Relaxed structures from a DFT study of these cases:
- the reaction Ti* + HCOOH(g) → Ti(HCOO)* + H* (on O) at a top Ti atom (originally bonded to 5 O) on bare rutile TiO2(110)
- a top Ti atom (originally bonded to 5 O) carrying 1 HCOO (the surface has 1 H on its O atoms) on bare rutile TiO2(110)

They can include metastable forms and reference structures, such as a clean host or a free molecule. Learned potentials proposed many of the starting structures, and made any amorphous part.

A slab (CH14O80Ti36), relaxed in r2SCAN+rVV10 with the first 54 atoms held:
131
Lattice="10.9719 0 0 3.3121 10.4601 0 0 0 30" pbc="T T F"
H 0.693 0.504 6
H 3.074 2.247 6
H 5.455 3.991 6
H 7.835 5.734 6
H 10.216 7.477 6
H 12.597 9.221 6
H 6.201 1.511 6.433
O 2.484 1.582 6.391
O 4.865 3.325 6.391
H 8.581 3.255 6.433
H 10.962 4.998 6.433
O 7.245 5.068 6.391
H 2.371 6.741 6.433
O 9.626 6.812 6.391
H 4.751 8.485 6.433
O 12.007 8.555 6.391
H 7.132 10.228 6.433
O 3.415 10.299 6.391
O 6.676 0.872 7.001
O 9.057 2.615 7.001
O 11.438 4.358 7.001
O 2.846 6.102 7.001
O 5.227 7.845 7.001
O 7.608 9.588 7.001
Ti 0 0 8.27
Ti 5.486 0 8.27
O 9.032 0.152 8.27
O 4.321 1.591 8.27
Ti 2.381 1.743 8.27
Ti 7.867 1.743 8.27
O 11.413 1.895 8.27
O 6.701 3.335 8.27
Ti 4.761 3.487 8.27
Ti 10.247 3.487 8.27
O 2.821 3.639 8.27
O 9.082 5.078 8.27
Ti 1.656 5.23 8.27
Ti 7.142 5.23 8.27
O 5.202 5.382 8.27
O 11.463 6.821 8.27
Ti 4.037 6.973 8.27
Ti 9.523 6.973 8.27
O 7.583 7.125 8.27
O 2.871 8.565 8.27
Ti 6.417 8.717 8.27
Ti 11.903 8.717 8.27
O 9.963 8.869 8.27
O 5.252 10.308 8.27
O 6.676 0.872 9.538
O 9.057 2.615 9.538
O 11.438 4.358 9.538
O 2.846 6.102 9.538
O 5.227 7.845 9.538
O 7.608 9.588 9.538
O 0.034 0.009 10.314
O 2.378 1.722 10.314
O 4.77 3.469 10.295
O 7.157 5.222 10.296
O 9.539 6.967 10.294
O 11.934 8.72 10.294
Ti 5.898 4.394 11.438
Ti 10.717 7.915 11.432
O 8.634 0.713 11.543
Ti 3.497 2.619 11.48
O 7.118 2.773 11.543
O 2.424 4.198 11.538
O 9.493 4.518 11.537
O 4.8 5.926 11.529
Ti 8.308 6.154 11.457
O 11.889 6.27 11.535
O 7.188 7.669 11.54
O 9.576 9.421 11.535
Ti 13.13 9.679 11.486
Ti 1.164 0.926 11.615
O 4.746 1.025 11.561
O 11.008 2.453 11.568
Ti 9.026 2.662 11.593
Ti 2.824 6.138 11.6
O 3.29 7.994 11.553
O 5.677 9.738 11.584
Ti 6.667 0.901 11.678
Ti 11.425 4.394 11.682
Ti 5.213 7.881 11.671
Ti 7.594 9.628 11.667
O 4.785 3.49 12.831
O 7.152 5.224 12.834
O 9.54 6.966 12.83
O 11.902 8.708 12.829
O 2.413 1.765 12.851
O 14.276 10.438 12.853
O 6.695 0.871 13.535
O 9.033 2.642 13.508
O 11.428 4.412 13.513
O 2.854 6.086 13.517
O 5.244 7.789 13.52
O 7.663 9.556 13.521
Ti 4.771 3.47 14.615
Ti 7.155 5.22 14.621
Ti 9.549 6.95 14.617
Ti 11.907 8.728 14.612
O 11.425 1.89 14.74
Ti 2.375 1.741 14.799
Ti 10.166 3.406 14.846
O 5.268 10.319 14.758
Ti 3.341 10.426 14.811
O 9.046 0.094 14.923
O 4.33 1.635 14.928
O 2.874 3.626 14.93
Ti 1.758 5.311 14.887
O 2.84 8.568 14.918
Ti 7.84 1.714 15.005
O 6.692 3.368 14.971
O 9.08 5.1 14.953
O 5.258 5.343 14.969
O 11.448 6.835 14.959
Ti 4.101 6.983 14.999
O 7.634 7.072 14.962
Ti 6.457 8.71 14.968
O 9.999 8.808 14.968
Ti 8.803 10.443 15.003
O 9.114 2.579 16.037
O 6.685 0.854 16.086
O 11.472 4.311 16.105
O 2.865 6.091 16.054
O 5.24 7.883 16.065
O 7.592 9.603 16.068
O 0.301 0.181 16.818
O 2.06 1.589 16.833
H 11.872 3.803 16.819
C 1.187 0.865 17.389
H 1.199 0.836 18.486

A slab (CH14O80Ti36), relaxed in r2SCAN+rVV10 with the first 54 atoms held:
131
Lattice="10.9719 0 0 3.3121 10.4601 0 0 0 30" pbc="T T F"
H 0.693 0.504 6
H 3.074 2.247 6
H 5.455 3.991 6
H 7.835 5.734 6
H 10.216 7.477 6
H 12.597 9.221 6
H 6.201 1.511 6.433
O 2.484 1.582 6.391
O 4.865 3.325 6.391
H 8.581 3.255 6.433
H 10.962 4.998 6.433
O 7.245 5.068 6.391
H 2.371 6.741 6.433
O 9.626 6.812 6.391
H 4.751 8.485 6.433
O 12.007 8.555 6.391
H 7.132 10.228 6.433
O 3.415 10.299 6.391
O 6.676 0.872 7.001
O 9.057 2.615 7.001
O 11.438 4.358 7.001
O 2.846 6.102 7.001
O 5.227 7.845 7.001
O 7.608 9.588 7.001
Ti 0 0 8.27
Ti 5.486 0 8.27
O 9.032 0.152 8.27
O 4.321 1.591 8.27
Ti 2.381 1.743 8.27
Ti 7.867 1.743 8.27
O 11.413 1.895 8.27
O 6.701 3.335 8.27
Ti 4.761 3.487 8.27
Ti 10.247 3.487 8.27
O 2.821 3.639 8.27
O 9.082 5.078 8.27
Ti 1.656 5.23 8.27
Ti 7.142 5.23 8.27
O 5.202 5.382 8.27
O 11.463 6.821 8.27
Ti 4.037 6.973 8.27
Ti 9.523 6.973 8.27
O 7.583 7.125 8.27
O 2.871 8.565 8.27
Ti 6.417 8.717 8.27
Ti 11.903 8.717 8.27
O 9.963 8.869 8.27
O 5.252 10.308 8.27
O 6.676 0.872 9.538
O 9.057 2.615 9.538
O 11.438 4.358 9.538
O 2.846 6.102 9.538
O 5.227 7.845 9.538
O 7.608 9.588 9.538
O 0.032 0.011 10.318
O 2.375 1.726 10.321
O 4.761 3.479 10.299
O 7.154 5.232 10.298
O 9.532 6.977 10.296
O 11.926 8.725 10.297
Ti 5.948 4.321 11.434
Ti 10.815 7.784 11.437
O 4.74 1.017 11.531
Ti 3.56 2.518 11.493
O 7.108 2.776 11.548
O 9.499 4.519 11.536
Ti 8.405 6.016 11.464
O 11.889 6.265 11.533
Ti 7.704 9.472 11.451
Ti 13.177 9.618 11.484
O 8.621 0.706 11.571
Ti 1.243 0.816 11.635
O 11.013 2.45 11.59
O 2.429 4.192 11.568
O 4.809 5.935 11.563
O 7.2 7.685 11.57
O 3.293 8.002 11.562
O 9.558 9.415 11.57
O 5.687 9.743 11.564
Ti 6.673 0.879 11.739
Ti 9.076 2.569 11.675
Ti 11.498 4.295 11.666
Ti 2.894 6.08 11.681
Ti 5.235 7.848 11.735
O 4.792 3.478 12.837
O 7.155 5.231 12.834
O 9.544 6.961 12.832
O 11.896 8.709 12.829
O 2.447 1.715 12.878
O 3.311 10.431 12.86
H 3.624 0.045 13.425
O 9.015 2.65 13.522
O 11.427 4.422 13.511
O 2.848 6.115 13.538
O 7.533 9.738 13.504
O 6.662 0.89 13.566
O 5.241 7.824 13.556
Ti 4.789 3.453 14.621
Ti 7.133 5.245 14.619
Ti 9.52 6.992 14.617
Ti 11.886 8.764 14.61
O 11.406 1.898 14.736
O 5.254 10.337 14.805
Ti 3.368 10.408 14.828
O 9.028 0.118 14.923
Ti 2.295 1.863 14.889
O 2.875 3.657 14.921
O 7.604 7.128 14.923
O 2.813 8.583 14.93
O 9.948 8.859 14.914
O 4.309 1.652 14.966
Ti 7.91 1.76 15.024
O 6.691 3.396 14.97
Ti 10.238 3.524 14.96
O 9.04 5.145 14.979
Ti 12.592 5.278 14.997
O 5.237 5.358 14.971
Ti 4.022 6.933 15.026
O 11.411 6.891 14.996
Ti 5.519 0.052 15.113
Ti 6.382 8.694 15.082
O 6.702 0.908 16.139
O 9.107 2.615 16.07
O 11.452 4.33 16.051
O 2.829 6.107 16.091
O 5.182 7.877 16.122
O 7.592 9.604 16.101
O 0.244 0.24 16.834
O 2.038 1.599 16.86
C 1.127 0.921 17.414
H 1.108 0.932 18.509

A slab (CH14O80Ti36), relaxed in r2SCAN+rVV10 with the first 54 atoms held:
131
Lattice="10.9719 0 0 3.3121 10.4601 0 0 0 30" pbc="T T F"
H 0.693 0.504 6
H 3.074 2.247 6
H 5.455 3.991 6
H 7.835 5.734 6
H 10.216 7.477 6
H 12.597 9.221 6
H 6.201 1.511 6.433
O 2.484 1.582 6.391
O 4.865 3.325 6.391
H 8.581 3.255 6.433
H 10.962 4.998 6.433
O 7.245 5.068 6.391
H 2.371 6.741 6.433
O 9.626 6.812 6.391
H 4.751 8.485 6.433
O 12.007 8.555 6.391
H 7.132 10.228 6.433
O 3.415 10.299 6.391
O 6.676 0.872 7.001
O 9.057 2.615 7.001
O 11.438 4.358 7.001
O 2.846 6.102 7.001
O 5.227 7.845 7.001
O 7.608 9.588 7.001
Ti 0 0 8.27
Ti 5.486 0 8.27
O 9.032 0.152 8.27
O 4.321 1.591 8.27
Ti 2.381 1.743 8.27
Ti 7.867 1.743 8.27
O 11.413 1.895 8.27
O 6.701 3.335 8.27
Ti 4.761 3.487 8.27
Ti 10.247 3.487 8.27
O 2.821 3.639 8.27
O 9.082 5.078 8.27
Ti 1.656 5.23 8.27
Ti 7.142 5.23 8.27
O 5.202 5.382 8.27
O 11.463 6.821 8.27
Ti 4.037 6.973 8.27
Ti 9.523 6.973 8.27
O 7.583 7.125 8.27
O 2.871 8.565 8.27
Ti 6.417 8.717 8.27
Ti 11.903 8.717 8.27
O 9.963 8.869 8.27
O 5.252 10.308 8.27
O 6.676 0.872 9.538
O 9.057 2.615 9.538
O 11.438 4.358 9.538
O 2.846 6.102 9.538
O 5.227 7.845 9.538
O 7.608 9.588 9.538
O 0.036 0.014 10.318
O 2.376 1.726 10.315
O 4.76 3.478 10.297
O 7.155 5.228 10.3
O 9.536 6.972 10.304
O 11.931 8.723 10.298
Ti 11.537 4.237 11.45
Ti 5.939 4.328 11.437
Ti 10.792 7.823 11.436
O 4.749 1.019 11.549
Ti 3.582 2.493 11.487
O 9.51 4.528 11.532
Ti 8.382 6.045 11.466
O 11.872 6.254 11.534
Ti 13.175 9.635 11.489
O 8.635 0.717 11.57
Ti 1.266 0.786 11.637
O 11.017 2.465 11.591
O 7.112 2.781 11.551
O 2.414 4.193 11.567
O 4.793 5.924 11.561
O 7.192 7.664 11.557
O 3.288 7.999 11.565
O 9.583 9.416 11.554
O 5.682 9.733 11.581
Ti 6.71 0.855 11.684
Ti 9.055 2.626 11.733
Ti 2.84 6.12 11.74
Ti 5.246 7.797 11.677
Ti 7.671 9.513 11.667
O 4.78 3.495 12.83
O 7.161 5.222 12.842
O 11.906 8.694 12.837
O 2.423 1.753 12.851
O 9.559 6.937 12.871
O 14.272 10.448 12.855
H 10.799 5.332 13.378
O 6.678 0.888 13.537
O 11.336 4.53 13.5
O 5.235 7.805 13.526
O 7.659 9.565 13.517
O 9.018 2.666 13.55
O 2.83 6.118 13.567
Ti 4.75 3.509 14.613
Ti 7.161 5.215 14.631
Ti 11.925 8.699 14.621
O 11.411 1.934 14.727
Ti 9.464 7.066 14.667
Ti 10.951 0.03 14.831
Ti 2.357 1.769 14.822
O 5.237 10.345 14.755
O 9.023 0.113 14.919
O 4.313 1.672 14.938
O 2.848 3.659 14.895
O 2.834 8.601 14.935
Ti 5.463 0.031 15.001
Ti 7.834 1.733 15.026
O 6.674 3.388 14.974
O 9.06 5.144 14.991
O 5.242 5.365 14.973
O 11.411 6.861 14.989
Ti 4.083 6.993 15.028
O 7.591 7.099 14.968
Ti 6.405 8.765 14.964
O 9.993 8.857 14.978
Ti 10.204 3.48 15.071
Ti 1.694 5.281 15.11
O 6.66 0.882 16.092
O 9.063 2.587 16.116
O 11.461 4.321 16.091
O 2.87 6.139 16.14
O 5.221 7.915 16.074
O 7.57 9.633 16.058
O 0.266 0.253 16.817
O 2.087 1.573 16.819
C 1.182 0.907 17.387
H 1.188 0.896 18.482
